Relaxed structures from a DFT study of P on Al's site in ScAl7N8 (Cm)

They can include metastable forms and reference structures, such as a clean host or a free molecule. Learned potentials proposed many of the starting structures, and made any amorphous part.

A periodic cell (Al55N64PSc8, charge +2), relaxed in r2SCAN:
128
Lattice="-10.0372 -6.3218 -0.0035 10.0372 -6.3218 0.0035 0.0141 -6.3218 10.9645" pbc="T T T"
Al 0.029 -9.473 0.026
N 2.009 -9.484 0.025
N -8.031 -6.322 0.003
P -4.993 -6.322 0.044
N -3.278 -6.322 0.021
Al 5.068 -6.322 0.021
N 7.026 -6.322 0.015
Sc 9.962 -6.322 0.004
Al 0.029 -3.171 0.026
N 2.01 -3.159 0.025
Al 2.492 -11.097 0.929
Al -7.545 -7.868 0.926
N -5.555 -7.649 0.877
N -5.555 -4.995 0.876
Al -2.471 -11.047 0.951
N -0.585 -10.948 0.991
Al -2.484 -7.953 0.961
N -0.616 -7.967 0.969
Al 2.574 -7.882 0.954
Al 7.566 -7.919 0.954
N 4.456 -7.814 0.987
Al 2.574 -4.761 0.954
N 4.456 -4.829 0.986
Al -2.484 -4.691 0.961
N -0.616 -4.676 0.97
N -0.585 -1.695 0.991
Al -4.975 -11.09 2.747
Al 0.031 -11.04 2.749
N 1.957 -11.049 2.74
N -8.08 -7.917 2.737
N -3.089 -7.888 2.748
Al 0.025 -7.914 2.743
N 1.935 -7.913 2.747
N -3.088 -4.757 2.747
Al 0.025 -4.73 2.743
N 1.935 -4.731 2.747
Al 0.031 -1.604 2.748
N -3.073 -11.079 2.758
Al -4.976 -7.865 2.76
Al 5.063 -7.876 2.75
N 6.964 -7.887 2.762
Al -4.975 -4.78 2.76
N -0.624 -9.476 3.541
N -5.654 -6.322 3.52
N 4.391 -6.322 3.546
N -0.623 -3.168 3.541
Al 2.497 -12.644 3.643
Al -7.461 -9.489 3.648
N -5.54 -9.47 3.625
Al -2.506 -9.49 3.646
N 4.497 -9.495 3.628
Al 7.532 -9.476 3.649
Al 2.505 -6.322 3.641
Al -2.429 -12.644 3.659
N -0.508 -12.644 3.66
Al 2.576 -9.477 3.651
Al -2.43 -6.322 3.662
N -0.523 -6.322 3.659
N -2.95 -12.644 5.481
Al 0.037 -12.644 5.515
N 1.995 -12.644 5.495
Sc 5.01 -12.644 5.479
N -7.955 -9.486 5.475
Al -4.984 -9.484 5.509
N -3.034 -9.485 5.495
Sc 0.005 -9.486 5.48
N 2.082 -9.479 5.478
Al 5.053 -9.482 5.512
N 7.003 -9.481 5.498
Sc 10.042 -9.479 5.483
N -2.955 -6.322 5.475
Al 0.042 -6.322 5.509
N 1.996 -6.322 5.499
Sc 5.019 -6.322 5.482
Al -2.461 -14.21 6.42
Al 2.555 -14.239 6.428
Al -7.483 -11.053 6.425
Al -2.461 -11.077 6.42
Al 7.581 -11.078 6.424
Al 2.555 -11.049 6.428
Al -2.456 -7.888 6.421
Al 2.554 -7.913 6.429
N -0.581 -14.129 6.48
N -0.581 -11.158 6.479
N -5.594 -10.982 6.5
N 4.441 -10.968 6.47
N -5.596 -7.998 6.467
N 4.443 -7.983 6.503
N -0.57 -7.812 6.468
N -0.57 -4.831 6.467
N -3.082 -14.239 8.246
Al 0.029 -14.202 8.237
N 1.94 -14.203 8.243
Al -9.996 -11.081 8.223
N -8.071 -11.082 8.248
Al 0.029 -11.085 8.236
N 1.94 -11.084 8.243
Al 5.068 -11.057 8.223
Al -4.966 -10.996 8.245
N -3.083 -11.049 8.246
N 6.971 -11.046 8.236
Al 5.071 -7.971 8.248
Al -4.969 -7.909 8.22
N -3.066 -7.919 8.233
Al 0.041 -7.885 8.227
N 1.966 -7.884 8.252
N -5.636 -9.463 9.04
N 4.401 -9.503 9.043
N -0.612 -6.322 9.016
Al -2.423 -15.815 9.137
N -0.508 -15.804 9.149
Al 2.511 -15.792 9.122
Al -2.527 -12.644 9.089
N -0.66 -12.644 9.064
Al 2.609 -12.644 9.133
N 4.521 -12.644 9.141
Al 7.54 -12.644 9.113
Al -2.423 -9.473 9.137
N -0.508 -9.483 9.148
Al 2.511 -9.496 9.122
Al -7.51 -12.644 9.17
N -5.499 -12.644 9.371
N -2.964 -15.804 10.958
Sc 5.015 -15.799 10.958
Sc 0.072 -12.644 10.959
N 2.122 -12.643 10.962
N -2.964 -9.484 10.958
Sc 5.015 -9.489 10.958

A periodic cell (Al55N64PSc8), relaxed in r2SCAN:
128
Lattice="-10.0372 -6.3218 -0.0035 10.0372 -6.3218 0.0035 0.0141 -6.3218 10.9645" pbc="T T T"
N -2.969 -9.459 0.012
Al 0.052 -9.497 0.026
N 1.989 -9.491 0.008
Sc -5.042 -9.423 0.025
N -8.122 -6.317 -0.002
N -2.304 -6.337 0.011
N 2.065 -6.319 0.002
Al 5.036 -6.32 0.027
N 7.007 -6.322 0.021
Sc -5.042 -3.215 0.026
N -2.969 -3.189 0.01
Al 0.056 -3.144 0.029
N 2.002 -3.14 0.013
P -5.1 -6.271 0.084
Al -7.609 -7.857 0.938
Al -2.334 -7.915 0.943
Al 2.524 -7.876 0.941
N -5.714 -7.658 0.932
Al 2.528 -4.761 0.941
Al -2.346 -4.744 0.933
Al 2.393 -11.088 0.95
Al -2.491 -11.032 0.952
N -0.605 -10.963 1.003
N -0.461 -8.071 1.042
Al 7.546 -7.936 0.955
N 4.435 -7.829 0.979
N -5.773 -4.944 0.96
N 4.437 -4.809 0.978
N -0.468 -4.577 1.034
N -0.607 -1.681 1.002
Al -4.992 -11.076 2.739
N -3.086 -7.881 2.725
Al 5.043 -7.882 2.744
Al -4.987 -7.846 2.731
Al -4.998 -4.78 2.738
N -3.094 -4.76 2.718
N -3.088 -11.074 2.763
Al -0.011 -11.037 2.769
N 1.896 -11.042 2.78
N -8.127 -7.912 2.764
Al 0.073 -7.931 2.777
N 1.974 -7.913 2.781
N 6.947 -7.889 2.765
Al 0.071 -4.709 2.771
N 1.973 -4.722 2.779
Al -0.003 -1.602 2.762
N -5.665 -6.317 3.54
Al 2.481 -12.639 3.647
N -5.536 -9.455 3.632
Al -2.524 -9.474 3.644
N -0.643 -9.475 3.573
N 4.498 -9.498 3.646
Al 7.514 -9.489 3.643
Al -2.432 -6.319 3.637
N 4.405 -6.317 3.552
N -0.641 -3.164 3.568
Al -2.451 -12.644 3.665
N -0.538 -12.644 3.672
Al -7.452 -9.473 3.654
Al 2.582 -9.484 3.663
N -0.512 -6.318 3.661
Al 2.523 -6.317 3.656
Sc -5.018 -12.639 5.491
N -2.953 -12.642 5.491
Al 0.027 -12.642 5.519
N 1.99 -12.64 5.505
Sc 5.014 -12.64 5.483
N -7.946 -9.482 5.479
Al -4.987 -9.483 5.514
N -3.046 -9.486 5.501
Sc 0.01 -9.476 5.486
N 2.09 -9.474 5.488
Al 5.05 -9.473 5.522
N 6.992 -9.475 5.502
N -2.955 -6.319 5.467
Al 0.029 -6.318 5.512
N 1.99 -6.318 5.509
Sc 0.01 -3.162 5.482
Al -2.464 -14.206 6.438
Al 2.57 -14.237 6.429
Al -2.464 -11.077 6.439
Al 7.563 -11.071 6.426
Al -7.484 -11.048 6.436
Al 2.57 -11.043 6.43
Al -2.474 -7.889 6.423
Al 2.553 -7.908 6.442
N -0.58 -14.142 6.461
N -0.58 -11.141 6.461
N -5.596 -10.976 6.506
N 4.45 -10.963 6.477
N -5.586 -7.995 6.472
N 4.441 -7.978 6.512
N -0.592 -7.807 6.464
N -0.592 -4.83 6.463
Al 0.082 -14.216 8.209
N 1.982 -14.226 8.232
N -8.117 -11.067 8.235
Al 0.082 -11.066 8.21
N 1.982 -11.055 8.234
Al 5.052 -11.039 8.244
N 6.959 -11.035 8.242
Al -4.985 -7.92 8.24
N -3.078 -7.927 8.239
Al 0.012 -7.888 8.224
N 1.921 -7.891 8.241
Al 0.011 -4.749 8.224
Al -4.978 -14.229 8.276
N -3.076 -14.208 8.261
N -3.074 -11.076 8.263
Al -4.976 -11.048 8.273
N -0.494 -12.641 8.931
N -0.645 -6.319 8.997
N -0.518 -15.797 9.146
Al 2.523 -15.809 9.128
Al -2.367 -12.644 9.138
N 4.505 -12.641 9.145
Al 7.509 -12.642 9.114
N -5.625 -9.485 9.057
N -0.514 -9.484 9.147
Al 2.525 -9.472 9.128
N 4.415 -9.473 9.06
Al -2.436 -15.787 9.152
Al -7.574 -12.639 9.158
Al 2.571 -12.641 9.155
Al -2.435 -9.497 9.152
N -5.663 -12.635 9.283
Sc -0.108 -12.646 10.963
Sc 9.912 -12.644 10.962

A periodic cell (Al55N64PSc8, charge -2), relaxed in r2SCAN:
128
Lattice="-10.0372 -6.3218 -0.0035 10.0372 -6.3218 0.0035 0.0141 -6.3218 10.9645" pbc="T T T"
N -2.971 -9.475 0.019
Al 0.03 -9.496 0.021
Sc -5.059 -9.363 0.02
N 2.043 -6.318 0.009
Al 5.027 -6.337 0.035
N 6.993 -6.339 0.026
Sc -5.076 -3.321 0.004
N -2.977 -3.215 0.029
Al 0.046 -3.156 0.044
N 2.005 -3.128 0.022
P -4.902 -6.03 0.69
Al -2.497 -11.052 0.945
Al 2.536 -7.888 0.934
Al -7.537 -7.814 0.913
Al 2.54 -4.756 0.935
N -0.605 -10.982 0.996
Al 2.349 -11.049 0.978
Al 7.537 -7.957 0.953
Al -2.347 -7.941 0.966
N 4.442 -7.859 0.968
N -5.66 -7.627 0.971
Al -2.425 -4.8 0.962
N 4.444 -4.8 0.966
N -0.51 -4.6 1.035
N -0.607 -1.676 0.996
N -0.474 -8.076 1.054
N -5.905 -4.717 1.259
Al -4.993 -11.057 2.737
Al -10.021 -7.908 2.749
N -8.114 -7.884 2.741
Al 5.04 -7.911 2.749
Al -4.938 -7.757 2.721
N -3.082 -11.072 2.762
Al -0.038 -11.045 2.78
N 1.836 -11.045 2.817
N -3.037 -7.88 2.764
Al 0.086 -7.939 2.782
N 1.989 -7.924 2.782
N 6.953 -7.896 2.77
Al -4.932 -4.811 2.815
N -3.009 -4.733 2.817
Al 0.074 -4.708 2.766
N 1.982 -4.715 2.772
N 4.424 -6.314 3.548
N -0.645 -9.476 3.576
Al -7.433 -9.445 3.636
N -5.517 -9.417 3.607
N -5.681 -6.318 3.648
N -0.596 -3.145 3.569
N -0.564 -12.651 3.679
Al -2.476 -12.648 3.67
Al 2.483 -12.624 3.668
Al -2.518 -9.473 3.653
Al 2.606 -9.506 3.67
N 4.522 -9.502 3.693
Al 7.559 -9.471 3.668
Al -2.388 -6.317 3.67
N -0.47 -6.322 3.68
Al 2.542 -6.317 3.652
N -2.97 -12.645 5.496
Al 0.016 -12.641 5.52
N 1.962 -12.64 5.521
Sc 5.046 -12.646 5.531
Sc -10.018 -9.486 5.488
N -7.951 -9.464 5.46
N -3.03 -9.472 5.501
Sc 0.011 -9.48 5.488
N 2.075 -9.49 5.49
Al 5.079 -9.514 5.505
N 7.029 -9.491 5.516
Al -4.977 -9.442 5.467
N -2.921 -6.328 5.492
Al 0.063 -6.326 5.529
N 2.021 -6.321 5.513
Sc 4.984 -6.326 5.526
Al -2.468 -14.213 6.438
Al 2.565 -14.231 6.428
Al -2.477 -11.074 6.436
Al 7.586 -11.08 6.44
Al -7.455 -11.03 6.429
Al 2.566 -11.048 6.436
N -5.583 -10.899 6.402
N 4.451 -8.066 6.421
Al -2.458 -7.895 6.44
Al 2.581 -7.93 6.448
N -0.585 -14.142 6.458
N -0.59 -11.141 6.46
N 4.446 -10.98 6.496
N -5.595 -7.989 6.483
N -0.58 -7.81 6.476
N -0.577 -4.84 6.469
N -3.071 -14.242 8.239
Al 0.058 -14.213 8.211
N 1.959 -14.22 8.231
Al -4.996 -11.075 8.195
N -3.07 -11.061 8.242
Al 0.063 -11.07 8.215
N 1.967 -11.061 8.242
N -8.14 -11.047 8.21
Al 0.019 -7.897 8.237
N 1.9 -7.915 8.233
Al 5.042 -7.909 8.191
Al 0.016 -4.755 8.23
N 6.956 -11.052 8.25
Al 5.046 -11.045 8.259
Al -4.997 -7.942 8.251
N -3.083 -7.937 8.251
N -5.684 -12.658 8.726
N -0.533 -12.641 8.932
N -5.653 -9.506 9.025
N 4.412 -9.476 9.047
N -0.655 -6.324 9.006
N -0.537 -15.8 9.145
Al 2.505 -15.817 9.115
Al -2.435 -12.657 9.119
Al 7.505 -12.655 9.127
Al -7.453 -12.634 9.082
Al 2.526 -9.465 9.126
Al -2.452 -15.792 9.153
N 4.493 -12.653 9.151
Al 2.56 -12.645 9.161
Al -2.448 -9.516 9.169
N -0.525 -9.491 9.162
Sc 9.973 -12.654 10.948
N -8.042 -12.605 10.922
N 1.958 -15.795 10.955
N -2.358 -12.717 10.953
Sc -0.147 -12.658 10.959

A periodic cell (Al55N64PSc8, charge -4), relaxed in r2SCAN:
128
Lattice="-10.0372 -6.3218 -0.0035 10.0372 -6.3218 0.0035 0.0141 -6.3218 10.9645" pbc="T T T"
N -2.913 -9.456 0.015
Al 0.031 -9.504 0.027
Sc -0.189 -6.322 0.011
N 2.033 -6.322 0.016
Al 5.028 -6.322 0.028
N 7.001 -6.322 0.015
N -2.913 -3.189 0.015
Al 0.031 -3.14 0.027
N -2.388 -6.323 0.146
Al -2.502 -11.034 0.933
Al 2.573 -7.915 0.91
Al 7.535 -7.932 0.937
N 4.47 -7.846 0.934
N 4.47 -4.798 0.934
Al 2.573 -4.729 0.91
Al 2.489 -11.075 0.985
N -0.611 -10.986 1.002
Al -7.548 -7.891 0.982
Al -2.366 -7.927 0.992
Al -2.366 -4.718 0.991
N -0.611 -1.657 1.001
N -0.479 -8.078 1.05
N -0.48 -4.566 1.05
N -5.84 -8.134 1.322
N -5.841 -4.511 1.321
Al -5.007 -11.049 2.712
Al 5.031 -7.917 2.716
N -3.086 -11.065 2.752
Al -0.023 -11.053 2.77
N 1.844 -11.069 2.822
Al 5.054 -11.074 2.825
N -8.193 -7.897 2.819
Al -4.983 -7.892 2.823
N -3.063 -7.883 2.785
Al 0.096 -7.939 2.768
N 1.999 -7.934 2.77
N 6.952 -7.901 2.756
Al 10.014 -7.913 2.774
N -3.063 -4.761 2.784
Al 0.096 -4.704 2.768
N 1.999 -4.71 2.77
N 4.431 -6.322 3.534
Al -2.486 -12.644 3.65
Al -2.517 -9.474 3.648
N -0.637 -9.476 3.569
Al 2.626 -9.52 3.648
Al -7.411 -9.446 3.645
N -5.642 -6.322 3.629
Al 2.556 -6.322 3.637
N -0.638 -3.168 3.569
N -0.583 -12.644 3.675
Al 2.503 -12.644 3.651
N -5.505 -9.502 3.746
N 4.533 -9.464 3.748
Al 7.52 -9.492 3.651
Al -2.411 -6.322 3.66
N -0.479 -6.322 3.673
N -2.955 -12.644 5.473
Al 0.047 -12.644 5.494
N 1.992 -12.644 5.516
Sc 5.035 -12.644 5.533
N -7.955 -9.477 5.48
Al -4.958 -9.474 5.531
N -3.009 -9.467 5.494
Sc 0.023 -9.473 5.481
N 2.083 -9.489 5.483
Al 5.08 -9.492 5.534
N 7.028 -9.499 5.497
N -2.931 -6.322 5.49
Al 0.062 -6.322 5.522
N 2.021 -6.322 5.507
Sc 5.001 -6.322 5.509
Sc 0.023 -3.171 5.481
Al -2.438 -14.217 6.401
Al 2.56 -14.239 6.441
N -0.554 -14.136 6.435
N -0.554 -11.151 6.434
Al -2.438 -11.071 6.401
Al 7.572 -11.074 6.44
Al -7.447 -11.034 6.444
Al 2.561 -11.048 6.44
N -5.579 -10.927 6.437
N 4.458 -8.039 6.439
Al -2.466 -7.891 6.437
Al 2.59 -7.931 6.447
N 4.444 -10.974 6.495
N -5.594 -7.991 6.492
N -0.591 -7.802 6.465
N -0.592 -4.842 6.464
N -3.019 -14.298 8.154
Al -4.946 -14.242 8.223
Al 0.017 -14.197 8.221
N 1.929 -14.212 8.236
Al 0.017 -11.091 8.221
N 1.929 -11.077 8.235
Al 10.035 -11.07 8.23
N -8.171 -11.048 8.21
Al -4.945 -11.047 8.223
N -3.019 -10.99 8.154
N -3.089 -7.912 8.248
Al -0.003 -7.897 8.226
N 1.866 -7.919 8.213
N 6.948 -11.054 8.251
Al 5.028 -11.03 8.27
Al -5.009 -7.937 8.267
N -5.813 -12.644 8.603
N -0.621 -12.644 8.964
N -5.681 -9.498 9.001
N 4.356 -9.469 9.004
N -0.65 -6.322 9.014
Al -2.441 -15.787 9.143
N -0.534 -15.805 9.141
Al 2.495 -15.816 9.121
Al -7.561 -12.644 9.092
N 4.479 -12.644 9.141
Al 7.507 -12.644 9.132
Al -2.441 -9.501 9.143
N -0.534 -9.482 9.141
Al 2.495 -9.473 9.121
Al -2.606 -12.644 9.191
Al 2.544 -12.644 9.168
P -4.722 -12.644 10.163
N 1.949 -15.821 10.949
N -8.013 -12.645 10.949
N 1.949 -9.468 10.949
Sc -5.006 -15.556 10.959
Sc 10.002 -12.644 10.966
Sc -5.006 -9.731 10.959

A periodic cell (Al55N64PSc8, charge -3, atomic moments summing to 0.6 μB), relaxed in r2SCAN:
128
Lattice="-10.0372 -6.3218 -0.0035 10.0372 -6.3218 0.0035 0.0141 -6.3218 10.9645" pbc="T T T"
N -2.918 -9.458 0.007
Al 0.031 -9.503 0.021
Sc -0.166 -6.322 0.008
N 2.032 -6.322 0.002
Al 5.025 -6.322 0.019
N 6.995 -6.322 0.006
N -2.918 -3.186 0.007
Al 0.031 -3.14 0.021
N -2.405 -6.323 0.097
Al -2.501 -11.037 0.928
Al 2.563 -7.91 0.904
Al 7.536 -7.929 0.932
N 4.459 -7.849 0.929
N 4.459 -4.795 0.928
Al 2.563 -4.734 0.904
Al 2.496 -11.081 0.967
N -0.612 -10.985 0.992
N -0.487 -8.071 1.038
Al -7.541 -7.884 0.964
Al -2.372 -7.926 0.975
Al -2.372 -4.718 0.975
N -0.488 -4.573 1.038
N -0.611 -1.659 0.991
N -5.796 -8.028 1.237
N -5.796 -4.616 1.236
N -3.091 -11.068 2.746
Al 5.028 -7.913 2.706
N 6.947 -7.898 2.75
Al 5.028 -4.731 2.706
Al -0.017 -11.052 2.758
N 1.858 -11.064 2.798
N -8.179 -7.901 2.795
Al -4.989 -7.88 2.794
N -3.067 -7.883 2.77
Al 0.084 -7.939 2.762
N 1.986 -7.93 2.759
Al 10.02 -7.914 2.761
Al -4.989 -4.763 2.793
N -3.067 -4.761 2.769
Al 0.084 -4.704 2.762
N 1.986 -4.713 2.759
N 4.418 -6.322 3.517
Al -2.481 -12.644 3.642
Al 2.499 -12.644 3.641
Al -7.43 -9.454 3.638
Al -2.523 -9.477 3.639
N -0.642 -9.48 3.56
Al 2.608 -9.512 3.641
Al 7.515 -9.49 3.642
N -5.648 -6.322 3.617
Al 2.542 -6.322 3.624
N -0.642 -3.164 3.56
N -0.576 -12.644 3.667
N -5.521 -9.493 3.711
N 4.517 -9.472 3.714
Al -2.419 -6.322 3.651
N -0.49 -6.322 3.66
N -2.964 -12.644 5.467
Al 0.035 -12.644 5.493
N 1.982 -12.644 5.505
Sc 5.03 -12.644 5.518
N -7.966 -9.476 5.469
Al -4.974 -9.475 5.509
N -3.023 -9.476 5.493
Sc 0.008 -9.478 5.473
N 2.072 -9.489 5.472
Al 5.064 -9.491 5.512
N 7.014 -9.49 5.496
N -2.937 -6.322 5.48
Al 0.048 -6.322 5.508
N 2.006 -6.322 5.491
Sc 4.997 -6.322 5.477
Sc 0.008 -3.165 5.473
Al -2.456 -14.209 6.404
Al 2.557 -14.238 6.426
N -0.574 -14.135 6.438
N -0.574 -11.152 6.438
Al -2.456 -11.079 6.404
Al 7.565 -11.074 6.429
Al -7.468 -11.036 6.42
Al 2.557 -11.049 6.426
N -5.594 -10.94 6.424
N 4.443 -8.025 6.426
Al -2.473 -7.892 6.425
Al 2.569 -7.929 6.423
N 4.438 -10.97 6.48
N -5.599 -7.995 6.477
N -0.597 -7.805 6.454
N -0.597 -4.839 6.453
N -3.051 -14.258 8.183
Al 0.032 -14.202 8.21
N 1.935 -14.214 8.224
N -8.167 -11.052 8.197
Al 0.032 -11.085 8.209
N 1.935 -11.074 8.223
Al -4.978 -11.023 8.197
N -3.05 -11.03 8.183
N 6.946 -11.046 8.241
Al -5.011 -7.932 8.25
N -3.091 -7.92 8.238
Al -0.007 -7.896 8.214
N 1.871 -7.914 8.2
Al 5.059 -7.944 8.2
Al -0.008 -4.747 8.214
Al 5.026 -11.033 8.253
N -5.779 -12.644 8.693
N -0.59 -12.644 8.955
N -5.683 -9.493 8.994
N 4.354 -9.473 8.997
N -0.65 -6.322 9.004
Al -2.444 -15.785 9.142
N -0.535 -15.801 9.131
Al 2.491 -15.814 9.112
Al -7.58 -12.644 9.078
N 4.479 -12.644 9.13
Al 7.504 -12.644 9.122
Al -2.444 -9.503 9.142
N -0.535 -9.486 9.131
Al 2.491 -9.474 9.112
Al -2.51 -12.644 9.166
Al 2.546 -12.644 9.155
P -4.762 -12.643 10.201
N 1.956 -15.822 10.945
Sc -5.007 -15.588 10.95
N -8.015 -12.644 10.928
Sc -5.007 -9.699 10.95
N 1.956 -9.466 10.945
Sc 9.998 -12.644 10.957

A periodic cell (Al55N64PSc8, charge -1, atomic moments summing to 0.5 μB), relaxed in r2SCAN:
128
Lattice="-10.0372 -6.3218 -0.0035 10.0372 -6.3218 0.0035 0.0141 -6.3218 10.9645" pbc="T T T"
Al 0.054 -9.494 0.034
N 2.006 -9.509 0.02
Sc -5.069 -9.392 0.026
N -2.984 -9.44 0.023
N 2.049 -6.327 0.01
Al 5.033 -6.322 0.032
N 6.998 -6.315 0.026
Sc -5.056 -3.261 0.024
N -2.974 -3.181 0.019
N 1.981 -3.158 0.009
Al 0.048 -3.147 0.026
P -4.986 -6.452 0.56
Al 2.454 -11.118 0.948
Al -2.492 -11.023 0.949
Al -2.375 -7.878 0.947
Al 2.536 -7.886 0.94
Al 2.528 -4.767 0.942
N -0.602 -10.968 0.997
N -0.488 -8.055 1.034
Al -7.656 -7.893 0.971
Al 7.548 -7.924 0.95
N 4.444 -7.845 0.974
N 4.437 -4.805 0.977
Al -2.344 -4.72 0.955
N -0.47 -4.573 1.046
N -0.596 -1.668 0.997
N -5.707 -4.958 1.056
N -5.821 -7.812 1.164
Al -4.994 -11.074 2.749
Al 5.049 -7.898 2.746
N -3.085 -11.07 2.763
N 1.91 -11.066 2.773
Al 0.004 -11.049 2.761
N -8.164 -7.918 2.801
Al -4.964 -7.874 2.831
N -3.058 -7.892 2.766
Al 0.076 -7.933 2.769
N 1.979 -7.924 2.777
N 6.957 -7.894 2.766
Al 10.018 -7.92 2.779
Al -4.958 -4.805 2.792
N -3.058 -4.76 2.754
Al 0.078 -4.711 2.78
N 1.98 -4.726 2.784
N 4.417 -6.329 3.55
Al -2.497 -9.483 3.65
N -0.619 -9.485 3.565
N 4.509 -9.514 3.649
N -5.659 -6.327 3.614
N -0.635 -3.167 3.573
Al 2.487 -12.653 3.67
Al -2.462 -12.641 3.668
N -0.551 -12.639 3.677
Al -7.45 -9.475 3.671
N -5.532 -9.476 3.678
Al 2.591 -9.502 3.66
Al 7.528 -9.489 3.655
Al -2.409 -6.324 3.661
N -0.491 -6.324 3.673
Al 2.535 -6.327 3.658
Sc -5.036 -12.643 5.51
N -2.959 -12.642 5.492
Al 0.026 -12.644 5.521
N 1.98 -12.646 5.521
Sc 5.035 -12.643 5.531
N -7.961 -9.481 5.488
Al -4.967 -9.469 5.513
N -3.02 -9.475 5.502
Sc 0.012 -9.476 5.488
N 2.082 -9.492 5.479
Al 5.065 -9.502 5.503
N 7.01 -9.49 5.505
N -2.936 -6.321 5.485
Al 0.052 -6.322 5.526
N 2.009 -6.324 5.513
Sc 0.009 -3.168 5.491
Al -2.465 -14.211 6.436
Al 2.567 -14.243 6.439
Al -2.461 -11.074 6.435
Al 7.577 -11.075 6.441
Al -7.465 -11.043 6.443
Al 2.566 -11.049 6.435
N -5.589 -10.929 6.44
N 4.45 -8.04 6.437
Al -2.458 -7.888 6.436
Al 2.574 -7.928 6.44
N -0.58 -14.144 6.46
N -0.577 -11.143 6.458
N 4.446 -10.971 6.49
N -5.589 -7.995 6.489
N -0.581 -7.806 6.473
N -0.583 -4.838 6.476
Al -4.985 -14.214 8.212
N -3.063 -14.226 8.244
Al 0.071 -14.22 8.214
N 1.974 -14.23 8.244
Al -10.015 -11.075 8.232
N -8.127 -11.06 8.233
Al -4.983 -11.069 8.21
N -3.061 -11.052 8.24
Al 0.07 -11.071 8.211
N 1.972 -11.064 8.239
N -3.079 -7.921 8.247
Al 0.022 -7.89 8.233
N 1.911 -7.911 8.229
Al 5.048 -11.032 8.257
N 6.958 -11.036 8.253
Al -4.987 -7.928 8.255
N -5.651 -12.639 8.854
N -0.517 -12.645 8.93
N -0.649 -6.322 9.009
Al 2.53 -15.823 9.125
Al -7.458 -12.649 9.104
Al -2.41 -12.636 9.114
Al 7.511 -12.64 9.125
N -5.62 -9.498 9.05
Al 2.522 -9.47 9.122
N 4.408 -9.464 9.052
Al -2.443 -15.779 9.159
N -0.521 -15.8 9.158
Al 2.566 -12.645 9.161
N 4.499 -12.642 9.152
Al -2.442 -9.499 9.153
N -0.523 -9.487 9.152
N -8.039 -12.66 10.941
N -2.342 -12.608 10.954
Sc -0.131 -12.636 10.955
Sc 9.972 -12.638 10.951

A periodic cell (Al55N64PSc8, charge +1, atomic moments summing to 0.7 μB), relaxed in r2SCAN:
128
Lattice="-10.0372 -6.3218 -0.0035 10.0372 -6.3218 0.0035 0.0141 -6.3218 10.9645" pbc="T T T"
Sc -5.05 -9.464 0.011
N -2.984 -9.472 0.005
Al 0.037 -9.491 0.024
N 1.99 -9.492 0.013
Sc 4.988 -9.501 0.014
N -8.09 -6.322 0.001
N -2.612 -6.322 0.016
Al 5.04 -6.322 0.023
N 7.004 -6.322 0.016
N -2.984 -3.172 0.004
Al 0.037 -3.152 0.024
N 1.99 -3.152 0.013
P -5.151 -6.323 0.054
Al 2.423 -11.09 0.939
Al -7.615 -7.875 0.935
Al -2.397 -7.931 0.949
Al 2.519 -7.874 0.943
N -5.684 -7.668 0.909
N -5.683 -4.976 0.908
Al 2.519 -4.77 0.943
Al -2.397 -4.712 0.949
Al -2.491 -11.039 0.951
N -0.605 -10.959 0.997
N -0.526 -8.04 1.014
Al 7.546 -7.926 0.954
N 4.421 -7.818 0.979
N 4.421 -4.826 0.979
N -0.526 -4.603 1.015
N -0.605 -1.684 0.996
Al -4.989 -7.86 2.746
N -3.098 -7.888 2.731
Al 5.038 -7.879 2.743
Al -4.989 -4.784 2.746
N -3.098 -4.756 2.731
Al 5.038 -4.764 2.743
N -3.095 -11.078 2.757
Al -0.001 -11.04 2.759
N 1.917 -11.048 2.758
N -8.12 -7.918 2.754
Al 0.045 -7.928 2.763
N 1.948 -7.917 2.768
N 6.942 -7.888 2.761
Al 0.045 -4.715 2.763
N 1.947 -4.727 2.768
Al -0.001 -1.603 2.758
N -5.669 -6.322 3.523
Al 2.478 -12.644 3.644
N -5.548 -9.465 3.628
Al -2.528 -9.483 3.642
N -0.646 -9.479 3.559
N 4.489 -9.501 3.631
Al 7.509 -9.483 3.646
Al -2.44 -6.322 3.643
Al 2.504 -6.322 3.649
N 4.388 -6.322 3.551
N -0.645 -3.164 3.558
Al -2.452 -12.644 3.66
N -0.535 -12.643 3.665
Al -7.465 -9.483 3.652
Al 2.572 -9.482 3.655
N -0.526 -6.322 3.657
N -2.96 -12.644 5.484
Al 0.022 -12.644 5.514
N 1.984 -12.644 5.498
Sc 5.001 -12.644 5.477
N -7.958 -9.487 5.477
Al -4.996 -9.487 5.512
N -3.053 -9.488 5.496
Sc -0.001 -9.481 5.481
N 2.079 -9.478 5.48
Al 5.041 -9.479 5.515
N 6.985 -9.478 5.5
Sc 10.036 -9.484 5.484
N -2.967 -6.322 5.467
Al 0.021 -6.322 5.509
N 1.981 -6.322 5.504
Sc 5.011 -6.322 5.489
Al -2.471 -14.209 6.428
Al 2.554 -14.24 6.426
Al -7.494 -11.054 6.43
Al -2.472 -11.078 6.428
Al 7.558 -11.075 6.423
Al 2.555 -11.047 6.426
Al -2.479 -7.89 6.419
Al 2.543 -7.912 6.433
N -0.589 -14.138 6.464
N -0.589 -11.149 6.464
N -5.606 -10.983 6.507
N 4.437 -10.968 6.472
N -5.6 -7.997 6.468
N 4.431 -7.982 6.51
N -0.595 -7.811 6.464
N -0.595 -4.832 6.463
Al 0.055 -14.213 8.215
N 1.957 -14.221 8.233
N -8.109 -11.075 8.239
Al 0.055 -11.075 8.215
N 1.957 -11.067 8.233
Al 5.046 -11.051 8.234
N 6.952 -11.041 8.239
Al -4.992 -7.915 8.231
N -3.086 -7.924 8.235
Al 0.01 -7.89 8.222
N 1.929 -7.891 8.243
Al 0.01 -4.753 8.222
N -3.086 -14.221 8.252
N -3.086 -11.067 8.253
Al -4.976 -11.022 8.259
Al 5.062 -7.945 8.262
N -0.559 -12.644 8.972
N -0.641 -6.322 9.003
Al -2.44 -15.799 9.146
N -0.522 -15.801 9.146
Al 2.508 -15.803 9.123
Al -2.428 -12.644 9.114
Al 2.562 -12.644 9.15
N 4.492 -12.644 9.147
Al 7.512 -12.644 9.111
N -5.639 -9.478 9.05
Al -2.44 -9.488 9.146
N -0.522 -9.486 9.145
Al 2.508 -9.485 9.123
N 4.398 -9.488 9.054
Al -7.576 -12.644 9.157
N -5.616 -12.644 9.332
Sc -0.097 -12.643 10.963
N 2.036 -12.644 10.963
Sc 9.928 -12.643 10.962
